Relaxed structures: Pm-3m RbHgF3(110) on F-43m GaAs(110)

3 cells of RbHgF3(110) on 4 of GaAs(110), with [1-11] along [1-10]; the film is strained by +1.8% and +1.8% in the plane and −2.2% along its normal. The learned potential PET-MAD placed the film on the substrate, for up to three pairs of terminations. DFT then relaxed up to 6 Å on each side of the interface, with the rest of the substrate held and the rest of the film rigid, and the same atoms of each slab alone.

The interface (48 As, 63 F, 48 Ga, 21 Hg and 21 Rb atoms), relaxed in r2SCAN+rVV10:
201
Lattice="7.9899 0 0 0 11.2994 0 0 0 60.48" pbc="T T F"
As 3.987 1.229 7.753
As 7.982 1.229 7.753
As 3.987 6.878 7.753
As 7.982 6.878 7.753
Ga 1.99 2.421 8.422
Ga 5.985 2.421 8.422
Ga 1.99 8.071 8.422
Ga 5.985 8.071 8.422
Ga 3.994 0.015 9.907
Ga 7.989 0.015 9.907
Ga 3.994 5.665 9.907
Ga 7.989 5.665 9.907
As 1.995 4.246 10.007
As 5.99 4.246 10.007
As 1.995 9.896 10.007
As 5.99 9.896 10.007
As 3.994 1.387 11.972
As 7.989 1.387 11.972
Ga 1.997 2.811 12.004
Ga 5.992 2.811 12.004
As 3.994 7.037 11.972
As 7.989 7.037 11.972
Ga 1.997 8.46 12.004
Ga 5.992 8.46 12.004
Ga 0 0 13.986
Ga 3.995 0 13.986
As 1.998 4.237 13.986
As 5.992 4.237 13.986
Ga 0 5.65 13.986
Ga 3.995 5.65 13.986
As 1.998 9.887 13.986
As 5.992 9.887 13.986
As 0 1.412 15.983
As 3.995 1.412 15.983
Ga 1.998 2.825 15.983
Ga 5.992 2.825 15.983
As 0 7.062 15.983
As 3.995 7.062 15.983
Ga 1.998 8.475 15.983
Ga 5.992 8.475 15.983
Ga 0 0 17.981
Ga 3.995 0 17.981
As 1.998 4.237 17.981
As 5.992 4.237 17.981
Ga 0 5.65 17.981
Ga 3.995 5.65 17.981
As 1.998 9.887 17.981
As 5.992 9.887 17.981
As 0 1.412 19.978
As 3.995 1.412 19.978
Ga 1.998 2.825 19.978
Ga 5.992 2.825 19.978
As 0 7.062 19.978
As 3.995 7.062 19.978
Ga 1.998 8.475 19.978
Ga 5.992 8.475 19.978
Ga 0 0 21.976
Ga 3.995 0 21.976
As 1.998 4.237 21.976
As 5.992 4.237 21.976
Ga 0 5.65 21.976
Ga 3.995 5.65 21.976
As 1.998 9.887 21.976
As 5.992 9.887 21.976
As 0 1.412 23.973
As 3.995 1.412 23.973
Ga 1.998 2.825 23.973
Ga 5.992 2.825 23.973
As 0 7.062 23.973
As 3.995 7.062 23.973
Ga 1.998 8.475 23.973
Ga 5.992 8.475 23.973
Ga 4.016 11.283 25.944
Ga 7.97 11.272 25.933
As 2.002 4.24 25.973
As 5.993 4.249 25.995
Ga 0.01 5.662 25.986
Ga 3.992 5.666 25.979
As 5.991 9.847 26
As 2.002 9.894 25.976
As 0.008 1.411 27.884
As 3.985 1.406 27.916
Ga 1.991 2.844 27.986
Ga 5.994 2.795 27.986
As 0.015 7.088 27.99
As 4.004 7.087 27.981
Ga 2.007 8.487 27.987
Ga 6.01 8.519 28.091
Ga 3.783 5.514 29.836
Ga 4.168 11.181 29.795
Ga 7.83 11.263 29.811
As 5.998 4.392 29.901
Ga 0.187 5.564 29.891
As 1.986 9.99 29.976
As 1.978 3.954 30.118
As 6.021 9.713 30.223
F 7.824 1.255 31.134
F 4.211 1.163 31.172
F 3.7 6.529 31.395
F 0.178 6.518 31.497
Hg 1.998 8.545 31.992
Hg 6.174 3.285 32.092
Rb 5.501 7.62 33.119
Hg 3.408 0.7 33.259
Rb 1.98 4.752 33.292
Rb 7.275 0.165 33.441
F 5.155 1.977 33.643
F 1.809 10.666 33.561
F 2.264 7.521 33.849
F 7.556 3.279 33.945
F 4.772 10.259 33.981
F 2.369 2.273 34.595
F 4.569 5.372 34.552
F 7.329 8.925 34.731
Hg 0.574 2.594 35.913
Hg 3.19 6.369 35.921
Hg 5.847 10.055 35.98
F 1.532 4.781 36.091
Rb 1.796 9.839 36.147
F 7.185 0.751 36.173
Rb 4.657 2.785 36.204
Rb 7.108 6.403 36.26
F 4.518 8.162 36.271
F 1.909 1.619 37.537
F 7.236 3.502 37.537
F 4.573 5.386 37.537
F 1.909 7.269 37.537
F 7.236 9.152 37.537
F 4.573 11.035 37.537
Hg 3.241 0.677 39.103
Rb 7.236 0.677 39.103
F 4.573 2.561 39.103
Rb 1.909 4.444 39.103
Hg 5.904 4.444 39.103
F 7.236 6.327 39.103
Hg 0.578 8.21 39.103
Rb 4.573 8.21 39.103
F 1.909 10.094 39.103
F 1.909 1.619 40.669
F 7.236 3.502 40.669
F 4.573 5.386 40.669
F 1.909 7.269 40.669
F 7.236 9.152 40.669
F 4.573 11.035 40.669
F 7.236 0.677 42.236
Hg 0.578 2.561 42.236
Rb 4.573 2.561 42.236
F 1.909 4.444 42.236
Hg 3.241 6.327 42.236
Rb 7.236 6.327 42.236
F 4.573 8.21 42.236
Rb 1.909 10.094 42.236
Hg 5.904 10.094 42.236
F 1.909 1.619 43.802
F 7.236 3.502 43.802
F 4.573 5.386 43.802
F 1.909 7.269 43.802
F 7.236 9.152 43.802
F 4.573 11.035 43.802
Hg 3.241 0.677 45.368
Rb 7.236 0.677 45.368
F 4.573 2.561 45.368
Rb 1.909 4.444 45.368
Hg 5.904 4.444 45.368
F 7.236 6.327 45.368
Hg 0.578 8.21 45.368
Rb 4.573 8.21 45.368
F 1.909 10.094 45.368
F 1.909 1.619 46.934
F 7.236 3.502 46.934
F 4.573 5.386 46.934
F 1.909 7.269 46.934
F 7.236 9.152 46.934
F 4.573 11.035 46.934
Rb 4.648 2.502 48.299
Rb 7.311 6.268 48.299
Rb 1.985 10.035 48.299
F 7.383 0.574 48.416
F 2.057 4.34 48.416
F 4.72 8.107 48.416
Hg 0.612 2.537 48.542
Hg 3.276 6.304 48.542
Hg 5.939 10.07 48.542
F 7.072 3.618 49.733
F 1.746 7.384 49.733
F 4.409 11.151 49.733
F 1.461 1.94 50.696
F 4.124 5.706 50.696
F 6.788 9.473 50.696
F 4.353 2.721 51.064
F 7.016 6.487 51.064
F 1.69 10.254 51.064
Rb 6.759 1.019 51.432
Rb 1.432 4.786 51.432
Rb 4.096 8.552 51.432
Hg 3.053 0.814 51.54
Hg 5.716 4.58 51.54
Hg 0.389 8.347 51.54
F 7.135 3.573 52.663
F 1.808 7.34 52.663
F 4.471 11.106 52.663

The strained slab of Pm-3m RbHgF3(110) alone (63 F, 21 Hg and 21 Rb atoms), relaxed in r2SCAN+rVV10:
105
Lattice="7.9899 0 0 0 11.2994 0 0 0 34.56" pbc="T T F"
F 7.132 3.591 6.875
F 1.805 7.358 6.875
F 4.469 11.124 6.875
Hg 3.056 0.824 8.009
Hg 5.72 4.59 8.009
Hg 0.393 8.357 8.009
Rb 6.762 1.029 8.089
Rb 1.436 4.795 8.089
Rb 4.099 8.562 8.089
F 4.358 2.728 8.464
F 7.021 6.494 8.464
F 1.694 10.261 8.464
F 1.456 1.956 8.847
F 4.119 5.723 8.846
F 6.782 9.489 8.846
F 7.06 3.641 9.794
F 1.733 7.408 9.794
F 4.396 11.174 9.794
Hg 0.609 2.553 10.979
Hg 3.273 6.32 10.979
Hg 5.936 10.086 10.979
F 7.374 0.595 11.094
F 2.047 4.362 11.094
F 4.711 8.127 11.094
Rb 4.655 2.516 11.216
Rb 7.318 6.283 11.216
Rb 1.992 10.049 11.215
F 1.909 1.634 12.581
F 7.235 3.518 12.581
F 4.572 5.401 12.581
F 1.909 7.284 12.581
F 7.235 9.167 12.581
F 4.572 11.051 12.581
Hg 3.24 0.693 14.147
Rb 7.235 0.693 14.147
F 4.572 2.576 14.147
Rb 1.909 4.459 14.147
Hg 5.904 4.459 14.147
F 7.235 6.342 14.147
Hg 0.577 8.226 14.147
Rb 4.572 8.226 14.147
F 1.909 10.109 14.147
F 1.909 1.634 15.713
F 7.235 3.518 15.713
F 4.572 5.401 15.713
F 1.909 7.284 15.713
F 7.235 9.167 15.713
F 4.572 11.051 15.713
F 7.235 0.693 17.279
Hg 0.577 2.576 17.279
Rb 4.572 2.576 17.279
F 1.909 4.459 17.279
Hg 3.24 6.342 17.279
Rb 7.235 6.342 17.279
F 4.572 8.226 17.279
Rb 1.909 10.109 17.279
Hg 5.904 10.109 17.279
F 1.909 1.634 18.845
F 7.235 3.518 18.845
F 4.572 5.401 18.845
F 1.909 7.284 18.845
F 7.235 9.167 18.845
F 4.572 11.051 18.845
Hg 3.24 0.693 20.412
Rb 7.235 0.693 20.412
F 4.572 2.576 20.412
Rb 1.909 4.459 20.412
Hg 5.904 4.459 20.412
F 7.235 6.342 20.412
Hg 0.577 8.226 20.412
Rb 4.572 8.226 20.412
F 1.909 10.109 20.412
F 1.909 1.634 21.977
F 7.235 3.518 21.977
F 4.572 5.401 21.977
F 1.909 7.284 21.977
F 7.235 9.167 21.977
F 4.572 11.051 21.977
Rb 4.647 2.517 23.343
Rb 7.311 6.284 23.343
Rb 1.984 10.05 23.343
F 7.383 0.589 23.46
F 2.056 4.355 23.46
F 4.719 8.122 23.46
Hg 0.612 2.552 23.586
Hg 3.275 6.319 23.586
Hg 5.939 10.085 23.586
F 7.072 3.633 24.777
F 1.745 7.4 24.777
F 4.408 11.166 24.777
F 1.461 1.955 25.74
F 4.124 5.721 25.74
F 6.787 9.488 25.74
F 4.353 2.736 26.108
F 7.016 6.503 26.108
F 1.689 10.269 26.108
Rb 6.758 1.034 26.476
Rb 1.432 4.801 26.476
Rb 4.095 8.567 26.476
Hg 3.052 0.829 26.584
Hg 5.715 4.596 26.584
Hg 0.389 8.362 26.584
F 7.134 3.588 27.707
F 1.807 7.355 27.707
F 4.471 11.122 27.707
